Relaxed surfaces of Sc4AlN3 (P63/mmc)

Miller indices refer to the conventional cell with roughly a = 3.2 Å, c = 25.0 Å. A slab's termination, or an adsorbate's site, needn't be the most stable one. Unless it was free, the lattice is the bulk crystal's, which may come from another functional.

A (10-18) slab (10 Al, 30 N and 40 Sc atoms), relaxed in r2SCAN with the first 29 atoms held:
80
Lattice="3.194 0 0 0 33.3079 0 0 0 25.1517" pbc="T T F"
Al 1.597 0.364 10.66
N 0 21.529 10.97
N 1.597 28.547 11.04
Al 0 16.405 11.349
Sc 1.597 26.289 11.5
Sc 0 2.791 11.585
Sc 0 19.445 11.585
N 1.597 4.263 11.659
Sc 0 5.909 11.888
N 1.597 7.465 12.039
N 1.597 24.119 12.039
Sc 0 9.022 12.189
N 1.597 10.668 12.418
Sc 0 12.139 12.492
Sc 0 28.793 12.492
Sc 1.597 21.95 12.578
Al 0 31.834 12.728
N 1.597 19.692 13.037
N 0 26.709 13.107
Al 1.597 14.567 13.417
Sc 0 24.451 13.567
Sc 1.597 0.954 13.652
N 0 2.425 13.726
Sc 1.597 17.608 13.652
Sc 1.597 4.071 13.956
N 0 5.628 14.106
N 0 22.282 14.106
Sc 1.597 7.184 14.256
N 0 8.83 14.485
Sc 0 6.629 7.459
N 1.597 7.977 7.567
Sc 0 22.983 7.558
Sc 0 9.628 7.842
N 1.597 11.154 7.958
N 1.597 27.632 8.127
Sc 0 12.66 8.173
N 1.597 14.33 8.306
Sc 0 15.738 8.376
Sc 0 32.378 8.43
Sc 1.597 25.769 8.504
Al 0 2.01 8.806
N 1.597 23.292 8.803
Sc 0 28.298 9.152
N 0 30.589 9.194
Sc 1.597 4.6 9.497
N 0 6.1 9.53
Al 1.597 18.005 9.5
Sc 1.597 21.174 9.551
Sc 1.597 7.747 9.841
N 0 9.306 9.963
N 0 25.875 9.968
Sc 1.597 10.864 10.17
N 0 12.497 10.334
Sc 1.597 14.009 10.471
Sc 0 23.771 10.53
Sc 1.597 30.623 10.458
Sc 1.597 10.268 14.524
Al 1.597 30.34 14.536
Sc 0 20.124 14.623
Sc 1.597 26.959 14.557
N 0 17.958 15.14
N 1.597 24.909 15.239
Al 0 12.592 15.426
Sc 1.597 22.688 15.598
N 1.597 0.621 15.824
Sc 0 32.529 15.753
Sc 0 2.309 15.943
Sc 0 15.685 16.033
N 1.597 3.805 16.138
Al 0 28.839 16.146
Sc 0 5.378 16.257
N 1.597 20.547 16.325
N 1.597 7.004 16.503
Sc 0 8.424 16.634
Sc 1.597 18.218 16.615
Sc 0 25.033 16.65
N 1.597 16.315 17.004
N 0 23.071 17.056
Al 1.597 11.171 17.239
Sc 0 21.139 17.586

A (10-16) slab (10 Al, 30 N and 40 Sc atoms), relaxed in r2SCAN with the first 30 atoms held:
80
Lattice="3.194 0 0 0 29.9196 0 0 0 26.2205" pbc="T T F"
Sc 1.597 27.39 11.416
N 0 22.604 11.549
Al 0 3.133 11.866
Sc 0 0.089 12.053
Sc 1.597 15.049 12.053
N 0 10.357 12.25
Sc 1.597 11.919 12.183
N 0 13.581 12.183
N 1.597 25.317 12.25
N 0 7.132 12.316
Sc 1.597 8.794 12.316
Sc 1.597 5.665 12.446
Sc 0 20.625 12.446
Al 0 17.581 12.633
N 0 28.029 12.95
Sc 1.597 23.243 13.083
Sc 0 25.856 13.717
N 1.597 21.069 13.851
Al 1.597 1.598 14.167
Sc 0 13.514 14.355
Sc 1.597 28.474 14.355
Sc 0 10.385 14.485
N 1.597 12.047 14.484
N 1.597 5.598 14.618
Sc 0 7.26 14.618
N 1.597 8.822 14.551
N 0 23.782 14.551
Sc 0 4.131 14.748
Sc 1.597 19.09 14.748
Al 1.597 16.047 14.935
Sc 1.597 18.033 7.459
Sc 0 3.077 7.568
N 0 16.629 7.59
N 0 10.23 7.746
N 0 13.434 7.696
Sc 1.597 14.954 7.696
Sc 1.597 8.876 7.831
Sc 1.597 11.906 7.791
Sc 0 23.478 7.93
N 1.597 28.261 7.92
Al 0 20.42 8.268
N 0 1.42 8.526
Sc 1.597 26.446 8.515
Sc 0 29.05 8.826
N 1.597 24.037 9.134
Al 1.597 4.614 9.707
Sc 1.597 1.622 9.798
Sc 0 16.612 9.775
N 1.597 11.888 9.937
Sc 0 13.458 9.927
N 1.597 15.106 9.864
N 1.597 8.659 9.952
Sc 0 10.33 10.031
N 0 26.774 9.956
Sc 0 7.175 10.139
Sc 1.597 22.088 10.193
Al 1.597 19.08 10.346
N 1.597 29.62 10.748
Sc 0 24.762 10.787
N 1.597 26.531 15.288
Sc 0 21.727 15.361
Al 0 0.469 15.986
Sc 1.597 24.411 15.979
N 0 19.65 16.167
Sc 1.597 8.851 16.717
N 0 10.483 16.728
Sc 1.597 11.901 16.666
Sc 1.597 5.775 16.829
N 0 7.289 16.812
Sc 0 26.883 16.765
N 0 4.105 16.957
Al 0 14.598 16.962
N 1.597 22.366 16.986
Sc 1.597 2.708 17.068
Sc 0 17.546 17.396
N 0 24.933 17.359
Sc 1.597 20.13 17.588
Al 1.597 29.279 17.774
Sc 0 23.135 18.159
N 1.597 18.313 18.265
